Relaxed point defects in BeO (P63mc)

Each is one defect in a periodic cell, named by the atoms that it adds and removes. Nearby atoms may have rearranged, and its site needn't be the most stable one. Unless it was free, the lattice is the bulk crystal's, which may come from another functional.

One interstitial O atom (Be52O53, charge -2), loosely relaxed in r2SCAN:
105
Lattice="6.7263 6.9901 0 -2.6905 9.3202 0 4.0358 2.33 8.7397" pbc="T T T"
Be 0.003 6.229 0
Be 1.332 8.531 0.004
Be 5.402 10.866 0.004
Be 1.339 13.224 -0.001
Be 0.002 1.406 0.122
Be 5.487 6.279 0.108
Be -1.456 8.61 0.113
O 6.72 6.959 0.901
O 4.072 8.549 1.619
O -0.01 10.849 1.618
O 2.693 10.88 1.644
O 4.019 13.245 1.611
O 3.982 3.822 1.654
O 1.362 3.929 1.657
O 0.027 6.175 1.655
O 2.631 6.21 1.656
O 1.437 8.533 1.656
O 5.351 10.952 1.655
O 5.097 6.074 1.817
O -1.061 8.413 1.807
O 6.729 8.834 1.802
Be 5.469 7.717 2.101
Be -1.414 10.039 2.109
Be 4.023 14.89 2.075
Be 2.65 3.058 2.168
Be 1.34 5.438 2.184
Be 0.151 7.698 2.248
Be 2.761 7.757 2.171
Be 1.34 10.083 2.164
Be 4.056 10.099 2.165
Be 6.713 10.249 2.245
Be 2.682 12.453 2.161
Be 5.356 12.492 2.166
Be 3.891 5.349 2.252
O 2.669 3.088 3.829
O 1.344 5.44 3.847
O 2.725 7.756 3.835
O 5.393 7.766 3.841
O 8.062 7.76 3.83
O 1.347 10.088 3.82
O 4.042 10.101 3.823
O 2.686 12.436 3.817
O 5.373 12.455 3.829
O 4.034 14.78 3.822
O 3.973 5.394 3.9
O 0.065 7.733 3.895
O 6.712 10.167 3.894
Be 5.366 6.207 4.332
Be 6.727 8.558 4.337
Be -0.021 10.854 4.347
Be 2.692 10.876 4.345
Be 4.032 13.242 4.336
Be 5.393 15.53 4.33
Be 1.34 3.894 4.382
Be 4.017 3.862 4.382
Be 2.683 6.208 4.398
Be 1.378 8.531 4.371
Be 4.064 8.54 4.354
Be 5.364 10.903 4.384
Be 6.73 13.196 4.39
O 4.033 3.87 6.007
O 2.685 6.212 6.036
O 5.375 6.212 6.014
O 1.364 8.519 5.992
O 4.039 8.547 6.014
O 9.413 8.537 5.985
O 6.727 8.55 6.014
O 2.694 10.873 5.979
O 5.362 10.886 6.027
O 8.056 10.892 6.003
O 4.054 13.223 5.978
O 6.724 13.194 6.029
O 5.391 15.537 6.01
Be 2.674 3.106 6.536
Be 5.385 7.766 6.547
Be 1.347 10.079 6.52
Be 6.717 10.099 6.549
Be 2.708 12.434 6.526
Be 4.038 14.768 6.536
Be 6.729 14.759 6.544
Be 4.038 5.416 6.58
Be 2.701 7.765 6.562
Be 8.083 7.774 6.567
Be 4.017 10.104 6.579
Be 5.374 12.433 6.557
Be 8.071 12.428 6.57
O 9.316 10.149 8.099
O 2.792 12.479 8.094
O 8.072 16.97 8.078
O 4.038 5.436 8.21
O 6.733 5.454 8.186
O 2.706 7.753 8.199
O 5.381 7.765 8.191
O 8.066 7.765 8.202
O 4.038 10.094 8.207
O 6.706 10.094 8.192
O 5.398 12.425 8.201
O 8.064 12.446 8.207
O 6.712 14.741 8.194
Be 5.368 6.205 8.738
Be 6.737 8.534 8.738
Be 8.06 10.879 8.708
Be 4.046 13.212 8.705
Be 6.725 13.207 8.738
Be 8.07 15.525 8.698

One interstitial O atom (Be52O53), loosely relaxed in r2SCAN:
105
Lattice="6.7263 6.9901 0 -2.6905 9.3202 0 4.0358 2.33 8.7397" pbc="T T T"
Be 5.383 6.22 0
Be 5.378 10.868 0.002
O 0.466 1.263 1.187
O 4.026 3.872 1.642
O 0.016 6.177 1.646
O 2.688 6.189 1.649
O -1.283 8.441 1.637
O 1.336 8.518 1.642
O 3.93 8.527 1.647
O 0.111 10.844 1.631
O 2.709 10.872 1.644
O 4.011 13.227 1.641
O 1.324 3.851 1.662
O 5.364 6.237 1.664
O 5.337 10.955 1.651
O 6.283 8.789 2.087
Be -1.144 9.968 2.143
Be 2.689 3.071 2.18
Be 1.355 5.416 2.183
Be 4.026 5.407 2.183
Be 0.025 7.707 2.181
Be 2.64 7.745 2.182
Be 1.399 10.074 2.176
Be 4.03 10.097 2.177
Be 2.687 12.423 2.173
Be 5.352 12.468 2.176
Be 4.035 14.77 2.176
Be 5.171 7.721 2.295
Be 6.66 10.283 2.296
O 2.682 3.092 3.832
O 1.349 5.433 3.834
O 4.025 5.411 3.836
O -0.002 7.751 3.835
O 2.666 7.752 3.839
O 8.071 7.752 3.777
O 1.347 10.075 3.825
O 4.042 10.083 3.832
O 2.691 12.414 3.825
O 5.37 12.439 3.828
O 4.025 14.764 3.825
O 5.292 7.714 3.921
O 6.715 10.175 3.922
Be 6.697 8.543 4.308
Be -0.005 10.858 4.349
Be 2.689 10.851 4.347
Be 4.038 13.212 4.347
Be 1.349 3.895 4.394
Be 4.031 3.861 4.356
Be 2.684 6.205 4.368
Be 5.363 6.183 4.396
Be 1.334 8.528 4.372
Be 3.997 8.533 4.405
Be 5.359 10.895 4.403
Be 6.724 13.194 4.369
Be 5.373 15.525 4.358
O 4.04 3.864 6.011
O 2.689 6.205 6.014
O 5.383 6.185 6.031
O 1.339 8.529 6.019
O 4.023 8.532 6.036
O 6.725 8.527 6
O 9.414 8.525 5.996
O 2.691 10.839 5.979
O 5.368 10.868 6.034
O 8.079 10.871 6.027
O 4.058 13.201 5.981
O 6.735 13.194 6.016
O 5.378 15.526 6.009
Be 2.676 3.082 6.526
Be 4.032 5.436 6.534
Be 5.382 7.748 6.543
Be 8.067 7.757 6.541
Be 1.343 10.083 6.54
Be 6.725 10.078 6.538
Be 2.736 12.388 6.467
Be 5.393 12.418 6.547
Be 4.04 14.739 6.548
Be 6.723 14.748 6.549
Be 2.685 7.757 6.56
Be 4.033 10.078 6.555
Be 8.076 12.418 6.559
O 2.795 12.353 8.06
O 4.029 5.425 8.174
O 6.73 5.411 8.202
O 5.389 7.734 8.202
O 2.687 7.759 8.202
O 8.075 7.753 8.198
O 4.055 10.059 8.192
O 6.728 10.07 8.189
O 9.413 10.081 8.165
O 5.418 12.405 8.19
O 8.082 12.411 8.208
O 6.728 14.747 8.199
O 8.072 17.088 8.196
Be 4.103 3.83 8.467
Be 5.374 6.176 8.738
Be 4.046 8.516 8.731
Be 6.727 8.522 8.731
Be 2.721 10.833 8.708
Be 5.391 10.848 8.726
Be 8.066 10.854 8.732
Be 4.077 13.172 8.705
Be 6.742 13.193 8.734
Be 5.382 15.521 8.731
Be 8.068 15.533 8.732

One interstitial O atom (Be52O53, charge +2), loosely relaxed in r2SCAN:
105
Lattice="6.7263 6.9901 0 -2.6905 9.3202 0 4.0358 2.33 8.7397" pbc="T T T"
Be 2.696 6.219 0.001
Be 1.344 8.542 0.003
Be 4.036 8.537 0
Be -0.014 10.864 0.012
Be 2.69 10.864 0.005
Be 1.343 13.182 0.003
O 6.592 9.074 1.273
O 5.366 10.934 1.642
O 4.02 3.83 1.658
O 1.39 3.965 1.653
O 5.318 6.092 1.653
O 0.007 6.22 1.657
O 2.701 6.225 1.662
O -1.327 8.489 1.664
O 1.345 8.542 1.663
O 4.049 8.516 1.671
O -0.025 10.849 1.68
O 2.7 10.854 1.658
O 4.031 13.183 1.654
O 6.722 7.985 2.005
Be 2.691 3.092 2.206
Be 3.997 5.353 2.189
Be 1.383 5.483 2.197
Be 0.051 7.732 2.213
Be 2.678 7.766 2.195
Be 1.378 10.09 2.201
Be 4.042 10.084 2.199
Be 6.776 10.391 2.245
Be 2.69 12.401 2.193
Be 5.379 12.491 2.211
Be 4.018 14.705 2.197
Be 5.166 7.537 2.257
Be -1.139 9.949 2.35
O 1.35 5.433 3.842
O 4.031 5.414 3.849
O 0.011 7.749 3.849
O 2.695 7.762 3.842
O 1.36 10.087 3.845
O 4.051 10.087 3.841
O 6.739 10.09 3.811
O 2.694 12.414 3.846
O 5.39 12.423 3.839
O 4.046 14.742 3.84
O 2.692 3.088 3.854
O 5.368 7.729 3.876
O 8.129 7.723 3.928
Be 1.363 3.881 4.389
Be 4.037 3.856 4.375
Be 5.393 6.149 4.385
Be 2.687 6.21 4.371
Be 1.352 8.535 4.391
Be 6.757 8.529 4.399
Be 4.014 8.552 4.395
Be 0.039 10.86 4.419
Be 2.7 10.858 4.379
Be 5.38 10.866 4.391
Be 4.038 13.179 4.382
Be 6.739 13.191 4.396
Be 5.398 15.486 4.426
O 4.035 3.881 6.041
O 2.683 6.221 6.014
O 5.395 6.216 6.014
O 1.345 8.542 6.029
O 4.041 8.544 6.027
O 6.734 8.547 6.024
O 9.426 8.533 6.043
O 2.695 10.867 6.026
O 5.387 10.87 6.024
O 8.069 10.87 6.019
O 4.039 13.197 6.026
O 6.729 13.194 6.034
O 5.385 15.509 6.048
Be 2.66 3.081 6.532
Be 4.031 5.468 6.472
Be 2.711 12.407 6.529
Be 2.684 7.778 6.557
Be 5.387 7.781 6.559
Be 8.073 7.751 6.565
Be 1.35 10.09 6.57
Be 4.043 10.098 6.564
Be 6.727 10.099 6.568
Be 5.387 12.423 6.57
Be 8.067 12.422 6.559
Be 4.046 14.743 6.572
Be 6.733 14.746 6.576
O 4.045 5.521 8.119
O 6.714 5.427 8.218
O 2.689 7.789 8.2
O 5.387 7.79 8.201
O 8.059 7.75 8.208
O 4.037 10.105 8.21
O 6.729 10.102 8.215
O 9.399 10.075 8.183
O 2.67 12.432 8.203
O 5.372 12.428 8.221
O 8.083 12.421 8.214
O 6.728 14.747 8.218
O 8.069 17.085 8.22
Be 4.001 3.92 8.387
Be 5.41 6.254 8.724
Be 9.401 8.504 8.728
Be 4.038 8.556 8.732
Be 2.687 10.86 8.73
Be 9.396 13.248 8.7
Be 8.067 15.528 8.737

One interstitial O atom (Be52O53, charge -1, atomic moments summing to 0.9 μB), loosely relaxed in r2SCAN:
105
Lattice="6.7263 6.9901 0 -2.6905 9.3202 0 4.0358 2.33 8.7397" pbc="T T T"
Be 1.33 3.839 0.004
Be 5.386 6.225 0.002
Be 2.711 10.86 0.003
O 0.516 1.247 1.13
O 4.035 3.869 1.639
O 0.024 6.177 1.644
O 2.692 6.186 1.64
O -1.282 8.427 1.633
O 1.341 8.514 1.634
O 3.936 8.512 1.617
O 0.128 10.847 1.634
O 2.728 10.861 1.648
O 5.353 10.96 1.626
O 4.015 13.22 1.636
O 1.332 3.855 1.665
O 5.367 6.223 1.661
Be -1.197 9.997 2.115
Be 2.689 3.067 2.174
Be 1.362 5.412 2.184
Be 4.034 5.408 2.181
Be 0.023 7.713 2.178
Be 2.649 7.743 2.172
Be 1.402 10.071 2.172
Be 4.083 10.065 2.178
Be 2.694 12.412 2.169
Be 5.362 12.463 2.169
Be 4.039 14.772 2.172
Be 5.19 7.727 2.313
Be 6.66 10.258 2.317
O 6.171 8.849 2.484
O 2.683 3.086 3.829
O 4.01 5.378 3.833
O 1.366 5.462 3.835
O 8.09 7.739 3.774
O -0.006 7.755 3.833
O 2.651 7.761 3.833
O 1.355 10.073 3.821
O 4.059 10.073 3.836
O 2.694 12.407 3.821
O 5.366 12.457 3.821
O 4.017 14.758 3.823
O 5.197 7.616 3.987
O 6.755 10.306 3.989
Be 6.649 8.572 4.064
Be 2.701 10.839 4.338
Be -0.016 10.851 4.342
Be 4.041 13.215 4.34
Be 4.024 3.845 4.351
Be 1.376 3.93 4.418
Be 5.344 6.143 4.417
Be 2.692 6.216 4.363
Be 1.327 8.53 4.366
Be 3.989 8.516 4.42
Be 5.372 10.916 4.414
Be 6.728 13.2 4.364
Be 5.364 15.534 4.351
O 4.041 3.857 5.999
O 2.695 6.213 6.012
O 5.384 6.161 6.048
O 1.334 8.531 6.019
O 6.714 8.532 5.999
O 9.41 8.523 5.992
O 2.69 10.832 5.967
O 5.357 10.88 6.046
O 8.101 10.886 6.047
O 4.065 13.204 5.97
O 6.735 13.193 6.016
O 5.375 15.524 6.009
O 4.011 8.536 6.052
Be 2.739 12.386 6.449
Be 2.682 3.079 6.529
Be 4.033 5.428 6.538
Be 5.393 7.75 6.523
Be 8.044 7.768 6.52
Be 1.339 10.089 6.534
Be 6.726 10.068 6.512
Be 6.719 14.749 6.545
Be 2.683 7.761 6.564
Be 4.031 10.081 6.56
Be 5.39 12.42 6.554
Be 8.082 12.423 6.563
Be 4.039 14.736 6.553
O 2.82 12.342 8.012
O 4.022 5.432 8.16
O 6.729 5.407 8.204
O 5.385 7.732 8.202
O 2.682 7.763 8.2
O 8.076 7.75 8.196
O 4.055 10.059 8.196
O 6.728 10.068 8.181
O 9.407 10.075 8.153
O 5.424 12.408 8.193
O 8.083 12.418 8.204
O 6.728 14.746 8.197
O 8.072 17.088 8.19
Be 4.098 3.831 8.499
Be 4.048 8.517 8.728
Be 6.726 8.519 8.718
Be 5.394 10.847 8.718
Be 8.069 10.849 8.72
Be 2.715 10.854 8.71
Be 4.062 13.166 8.713
Be 9.422 13.198 8.738
Be 5.379 15.519 8.73
Be 8.068 15.537 8.73

One interstitial O atom (Be52O53, charge +1, atomic moments summing to 0.9 μB), loosely relaxed in r2SCAN:
105
Lattice="6.7263 6.9901 0 -2.6905 9.3202 0 4.0358 2.33 8.7397" pbc="T T T"
Be 2.695 6.221 0.001
Be 1.347 8.544 0.005
Be 4.039 8.541 0.002
Be -0.014 10.865 0.011
Be 2.691 10.866 0.006
Be 1.341 13.184 0.005
Be 4.03 13.201 0.005
O 6.655 9.05 1.255
O 5.367 10.941 1.647
O 4.022 3.833 1.659
O 1.39 3.963 1.652
O 5.321 6.101 1.655
O 0.01 6.211 1.656
O 2.702 6.226 1.66
O -1.318 8.481 1.666
O 1.347 8.54 1.663
O 4.056 8.519 1.668
O -0.024 10.845 1.682
O 2.701 10.853 1.659
O 4.025 13.191 1.659
O 6.726 7.973 2.02
Be 2.686 3.093 2.203
Be 3.997 5.36 2.191
Be 1.375 5.48 2.193
Be 0.037 7.724 2.205
Be 2.678 7.769 2.194
Be 1.375 10.089 2.199
Be 4.051 10.093 2.196
Be 6.762 10.375 2.221
Be 2.688 12.404 2.194
Be 5.369 12.474 2.199
Be 4.021 14.707 2.199
Be 5.171 7.549 2.275
Be -1.139 9.933 2.351
O 1.347 5.431 3.839
O 4.029 5.414 3.847
O 2.693 7.764 3.839
O 1.36 10.086 3.846
O 4.05 10.087 3.84
O 6.739 10.082 3.802
O 2.694 12.415 3.847
O 5.389 12.42 3.843
O 4.042 14.745 3.844
O 2.69 3.087 3.853
O 0.012 7.748 3.851
O 5.355 7.729 3.88
O 8.132 7.72 3.931
Be 1.359 3.881 4.382
Be 4.035 3.865 4.376
Be 2.684 6.212 4.372
Be 5.387 6.169 4.395
Be 1.35 8.535 4.389
Be 4.016 8.549 4.398
Be 6.746 8.525 4.391
Be 0.036 10.862 4.418
Be 2.701 10.863 4.376
Be 5.381 10.868 4.384
Be 4.04 13.187 4.38
Be 6.734 13.191 4.391
Be 5.397 15.488 4.427
O 4.033 3.882 6.038
O 2.68 6.223 6.006
O 5.398 6.213 6.014
O 1.343 8.542 6.031
O 4.036 8.545 6.029
O 6.732 8.545 6.023
O 9.428 8.533 6.043
O 2.695 10.865 6.025
O 5.387 10.867 6.025
O 8.07 10.869 6.018
O 4.038 13.194 6.026
O 6.727 13.196 6.035
O 5.381 15.509 6.052
Be 2.668 3.084 6.535
Be 4.035 5.478 6.488
Be 2.707 12.409 6.534
Be 2.687 7.775 6.556
Be 5.386 7.773 6.554
Be 8.073 7.751 6.564
Be 1.352 10.089 6.571
Be 4.041 10.096 6.563
Be 6.728 10.096 6.564
Be 5.385 12.421 6.566
Be 8.071 12.424 6.555
Be 4.038 14.741 6.572
Be 6.732 14.746 6.575
O 4.037 5.525 8.109
O 6.714 5.424 8.221
O 8.059 7.75 8.209
O 2.686 7.789 8.202
O 5.389 7.79 8.199
O 4.039 10.105 8.21
O 6.731 10.103 8.214
O 9.402 10.079 8.186
O 2.674 12.426 8.2
O 5.374 12.425 8.22
O 8.083 12.423 8.213
O 6.728 14.746 8.22
O 8.069 17.085 8.222
Be 4.005 3.938 8.411
Be 5.4 6.252 8.718
Be 9.401 8.511 8.732
Be 4.038 8.554 8.735
Be 2.689 10.862 8.737
Be 9.403 13.245 8.711
